Relaxed structures: P63/mmc LaSeF(10-10) on Fm-3m MgO(100)

1 cell of LaSeF(10-10) on 4 of MgO(100), with [1-210] along [001]; the film is strained by +2.1% and −0.5% in the plane and −0.1% along its normal. The learned potential PET-MAD placed the film on the substrate, for up to three pairs of terminations. DFT then relaxed up to 6 Å on each side of the interface, with the rest of the substrate held and the rest of the film rigid, and the same atoms of each slab alone.

The interface (10 F, 10 La, 36 Mg, 36 O and 10 Se atoms), relaxed in r2SCAN+rVV10:
102
Lattice="2.9591 2.9591 0 -5.9181 5.9181 0 0 0 51.2" pbc="T T F"
O 1.477 1.479 6.66
Mg -0.003 2.959 6.676
Mg 2.956 2.959 6.676
O -1.482 4.438 6.66
O 1.477 4.438 6.66
Mg -2.962 5.918 6.676
Mg -0.003 5.918 6.676
O -1.482 7.397 6.66
Mg 1.477 1.479 8.764
O -0.003 2.958 8.783
O 2.956 2.958 8.783
Mg -1.482 4.439 8.764
Mg 1.477 4.439 8.764
O -2.962 5.918 8.783
O -0.003 5.918 8.783
Mg -1.482 7.397 8.764
O 1.478 1.479 10.876
Mg -0.002 2.959 10.858
Mg 2.957 2.959 10.858
O -1.481 4.438 10.876
O 1.478 4.438 10.876
Mg -2.961 5.918 10.858
Mg -0.002 5.918 10.858
O -1.481 7.397 10.876
O 0 0 12.959
Mg -1.48 1.48 12.959
Mg 1.48 1.48 12.959
O -2.959 2.959 12.959
O 0 2.959 12.959
Mg -4.439 4.439 12.959
Mg -1.479 4.439 12.959
O -2.959 5.918 12.959
Mg 0 0 15.051
O -1.48 1.48 15.051
O 1.48 1.48 15.051
Mg -2.959 2.959 15.051
Mg 0 2.959 15.051
O -4.439 4.439 15.051
O -1.479 4.439 15.051
Mg -2.959 5.918 15.051
O 0 0 17.143
Mg -1.48 1.48 17.143
Mg 1.48 1.48 17.143
O -2.959 2.959 17.143
O 0 2.959 17.143
Mg -4.439 4.439 17.143
Mg -1.479 4.439 17.143
O -2.959 5.918 17.143
O -1.478 1.481 19.244
Mg -2.96 2.962 19.245
Mg 0.001 2.96 19.245
O -1.481 4.443 19.245
Mg -5.915 5.918 19.245
O -4.434 7.396 19.245
O -4.438 4.44 19.251
Mg -2.958 5.919 19.251
Mg -1.478 1.482 21.342
O -2.969 2.973 21.344
O 0.002 2.961 21.325
O -5.905 5.909 21.344
Mg 1.48 1.483 21.356
Mg -4.437 4.441 21.357
Mg -1.477 4.44 21.355
O -2.958 5.92 21.373
Mg -0.027 0.032 23.407
O -1.477 1.482 23.448
O 1.463 1.499 23.427
Mg -2.928 2.933 23.407
Mg 0.002 2.962 23.443
O -1.46 4.423 23.426
Mg -2.957 5.921 23.501
O -4.435 4.443 23.641
F -2.951 5.925 25.46
La -4.425 4.452 26.55
Se 1.523 1.595 27.664
Se -1.363 4.48 27.663
La -1.395 1.563 28.897
F -4.366 4.51 28.91
F 0.088 3.046 30.122
La -2.882 5.994 30.114
Se 0.083 0.09 31.314
Se -2.869 3.042 31.314
La 0.094 3.05 32.532
F -2.869 6.01 32.534
F -1.39 1.575 33.745
La -4.346 4.53 33.748
Se -1.384 4.53 34.958
Se -4.343 7.489 34.959
La -1.385 1.571 36.169
F -4.349 4.53 36.171
F 0.09 3.054 37.382
La -2.867 6.01 37.385
Se -2.874 3.055 38.591
Se -5.821 6.003 38.593
La 0.093 3.058 39.806
F -2.873 6.013 39.8
F -1.384 1.574 41.013
La -4.354 4.532 41.044
Se -1.4 4.55 42.212
Se -4.336 7.482 42.212
La -1.395 1.57 43.37
F 0.08 3.052 44.583

The strained slab of P63/mmc LaSeF(10-10) alone (10 F, 10 La and 10 Se atoms), relaxed in r2SCAN+rVV10:
30
Lattice="2.9591 2.9591 0 -5.9181 5.9181 0 0 0 33.6" pbc="T T F"
F -2.731 6.133 7.177
La -4.208 4.66 8.394
Se 1.698 1.725 9.518
Se -1.222 4.644 9.517
La -1.241 1.707 10.736
F -4.201 4.664 10.737
F 0.238 3.187 11.954
La -2.721 6.144 11.953
Se 0.233 0.233 13.153
Se -2.716 3.183 13.153
La 0.24 3.188 14.371
F -2.723 6.147 14.374
F -1.244 1.713 15.585
La -4.2 4.668 15.587
Se -1.238 4.668 16.798
Se -4.197 7.627 16.799
La -1.239 1.708 18.009
F -4.202 4.668 18.011
F 0.236 3.192 19.222
La -2.721 6.147 19.224
Se -2.728 3.193 20.431
Se -5.675 6.14 20.433
La 0.239 3.195 21.646
F -2.727 6.151 21.639
F -1.238 1.712 22.852
La -4.208 4.67 22.883
Se -1.254 4.687 24.051
Se -4.189 7.619 24.052
La -1.249 1.707 25.209
F 0.226 3.19 26.422
